Relaxed surfaces of GaInSc4 (P-6m2)

Miller indices refer to the conventional cell with roughly a = 4.9 Å, c = 6.2 Å. A slab's termination, or an adsorbate's site, needn't be the most stable one. Unless it was free, the lattice is the bulk crystal's, which may come from another functional.

A (11-20) slab (5 Ga, 5 In and 20 Sc atoms, net moment 9.4 μB), relaxed in r2SCAN:
30
Lattice="6.2122 0 0 0 8.525 0 0 0 24.7438" pbc="T T F"
In 3.106 2.608 7.265
Sc 0 3.004 7.292
Sc 3.106 5.505 7.261
Sc 1.516 8.453 7.608
Sc 4.696 8.453 7.608
Ga 0 5.848 7.711
Ga 0 1.528 9.802
Sc 1.495 4.297 9.837
Sc 4.717 4.297 9.837
In 3.106 7.051 9.849
Sc 3.106 1.427 9.899
Sc 0 7.229 10.121
Sc 1.642 0.045 12.372
Sc 4.57 0.045 12.372
Sc 0 2.776 12.372
In 3.106 2.873 12.372
Ga 0 5.567 12.372
Sc 3.106 5.699 12.372
Sc 0 7.229 14.622
Sc 3.106 1.427 14.845
Ga 0 1.528 14.942
Sc 1.495 4.297 14.907
Sc 4.717 4.297 14.907
In 3.106 7.051 14.895
Ga 0 5.848 17.033
Sc 1.516 8.453 17.135
Sc 4.696 8.453 17.135
In 3.106 2.608 17.479
Sc 0 3.004 17.451
Sc 3.106 5.505 17.483

A (0001) slab (2 Ga, 2 In and 8 Sc atoms, net moment 4 μB), relaxed in r2SCAN with the first 6 atoms held:
12
Lattice="4.9219 0 0 -2.4609 4.2625 0 0 0 25.8272" pbc="T T F"
In 2.461 1.421 10.556
Sc 0 2.842 10.556
Sc 0 0 12.165
Sc 2.461 1.421 13.662
Ga 0 2.842 13.662
Sc 0 0 15.16
Sc 2.461 1.421 7.447
Ga 0 2.842 7.693
Sc 0 0 8.849
Sc 0 2.842 16.524
In 2.461 1.421 16.986
Sc 0 0 18.207

A (10-12) slab (5 Ga, 5 In and 20 Sc atoms, net moment 10.2 μB), relaxed in r2SCAN with the first 6 atoms held:
30
Lattice="4.9219 0 0 0 10.5483 0 0 0 25.778" pbc="T T F"
Sc 2.461 4.34 12.471
Ga 0 9.614 12.471
Sc 2.461 1.096 12.844
Sc 0 6.435 12.934
In 0 3.191 13.307
Sc 2.461 8.465 13.307
Sc 2.461 0.957 7.567
Ga 0 5.912 7.747
Sc 2.461 7.85 7.783
Sc 0 2.798 7.932
In 0 10.042 8.121
Sc 2.461 4.794 8.303
Sc 0 7.767 9.94
Ga 2.461 2.515 9.988
Sc 2.461 9.826 10.281
Sc 0 4.503 10.393
Sc 0 1.317 10.75
In 2.461 6.63 10.821
Ga 2.461 6.144 14.908
Sc 0 0.888 14.978
Sc 2.461 3.024 15.402
Sc 0 8.271 15.358
Sc 0 5.084 15.908
In 2.461 10.268 15.868
Ga 0 2.693 17.406
Sc 2.461 7.779 17.375
Sc 0 10.056 17.893
Sc 2.461 4.805 18.127
Sc 2.461 1.641 18.191
In 0 6.798 18.395

A (10-11) slab (3 Ga, 3 In and 12 Sc atoms, net moment 5.8 μB), relaxed in r2SCAN with the first 6 atoms held:
18
Lattice="4.9219 0 0 2.4609 7.534 0 0 0 24.2725" pbc="T T F"
In 4.922 6.076 10.965
Sc 2.461 3.945 11.226
Ga 4.922 1.907 11.55
Sc 2.461 1.103 12.722
Sc 2.461 6.599 13.046
Sc 4.922 4.468 13.308
In 4.922 0.888 7.417
Sc 4.922 6.196 7.744
Ga 2.461 4.405 8.334
Sc 2.461 1.459 9.25
Sc 4.922 3.475 9.227
Sc 2.461 6.964 9.797
In 2.461 3.649 14.643
Sc 4.922 1.63 14.75
Ga 4.922 6.958 14.946
Sc 2.461 6.433 16.229
Sc 4.922 4.212 16.437
Sc 2.461 1.538 16.749

A (11-24) slab (8 Ga, 8 In and 32 Sc atoms, net moment 12.4 μB), relaxed in r2SCAN:
48
Lattice="8.525 0 0 0 11.6401 0 0 0 24.188" pbc="T T F"
In 1.093 3.554 7.452
Sc 8.178 0.501 7.606
Sc 0.374 6.507 7.669
Ga 7.43 9.344 7.781
Sc 1.712 9.66 7.779
Sc 6.797 4.168 7.939
Sc 2.764 1.356 8.402
Sc 3.714 4.437 8.646
Sc 5.729 7.227 8.569
Sc 4.798 10.28 8.585
In 5.635 1.633 8.756
Ga 2.864 7.358 8.899
Sc 0.085 2.501 10.094
Sc 8.499 8.254 10.15
In 1.335 11.27 10.236
Sc 1.422 5.401 10.372
Ga 7.201 5.501 10.378
Sc 7.057 11.369 10.458
Sc 2.937 9.115 11.225
Ga 2.793 3.148 11.325
Sc 5.616 3.301 11.277
Sc 4.414 6.205 11.287
Sc 4.084 0.45 11.35
In 5.77 8.995 11.352
Sc 8.346 4.099 12.838
In 1.508 7.195 12.836
Sc 1.353 1.248 12.911
Ga 7.056 1.402 12.863
Sc 0.151 9.984 12.901
Sc 7.2 7.075 12.963
Sc 2.795 4.821 13.73
Ga 2.938 10.688 13.81
Sc 5.684 10.789 13.816
In 5.598 4.92 13.952
Sc 4.236 7.935 14.039
Sc 4.348 2.049 14.094
Ga 7.126 8.831 15.289
In 1.373 2.916 15.432
Sc 7.976 0.112 15.542
Sc 0.536 5.91 15.603
Sc 1.467 8.963 15.619
Sc 7.026 3.194 15.786
Sc 2.535 0.382 16.249
Sc 5.974 6.53 16.41
Ga 3.168 6.845 16.407
Sc 4.637 9.683 16.519
Sc 3.915 4.049 16.582
In 5.355 0.996 16.736

A (21-30) slab (7 Ga, 7 In and 28 Sc atoms, net moment 9.2 μB), relaxed in r2SCAN with the first 14 atoms held:
42
Lattice="6.2122 0 0 0 13.0221 0 0 0 25.6404" pbc="T T F"
Sc 1.497 5.581 11.209
Sc 4.715 5.581 11.209
Ga 0 2.79 11.746
Sc 3.106 2.79 11.746
Sc 0 0 12.283
In 3.106 0 12.283
Sc 1.497 10.232 12.82
Sc 4.715 10.232 12.82
Ga 0 7.441 13.357
Sc 3.106 7.441 13.357
Sc 0 4.651 13.894
In 3.106 4.651 13.894
Sc 1.497 1.86 14.431
Sc 4.715 1.86 14.431
In 3.106 11.969 7.456
Sc 0 12.004 7.568
Sc 1.533 9.228 8.154
Sc 4.679 9.228 8.154
Sc 3.106 6.31 8.397
Ga 0 6.681 8.687
Sc 0 3.848 8.932
In 3.106 3.513 8.974
Sc 1.54 0.923 9.58
Sc 4.672 0.923 9.58
Ga 0 11.146 10.21
Sc 3.106 11.128 10.172
In 3.106 8.283 10.642
Sc 0 8.425 10.788
Ga 0 12.127 14.993
Sc 3.106 12.066 14.954
Sc 0 9.289 15.383
In 3.106 9.253 15.523
Sc 1.523 6.455 16.12
Sc 4.689 6.455 16.12
Ga 0 3.798 16.448
Sc 3.106 3.6 16.753
Sc 0 1.078 17.19
In 3.106 0.732 17.289
Sc 1.518 11.067 17.513
Sc 4.694 11.067 17.513
Ga 0 8.461 17.943
Sc 3.106 8.272 18.24
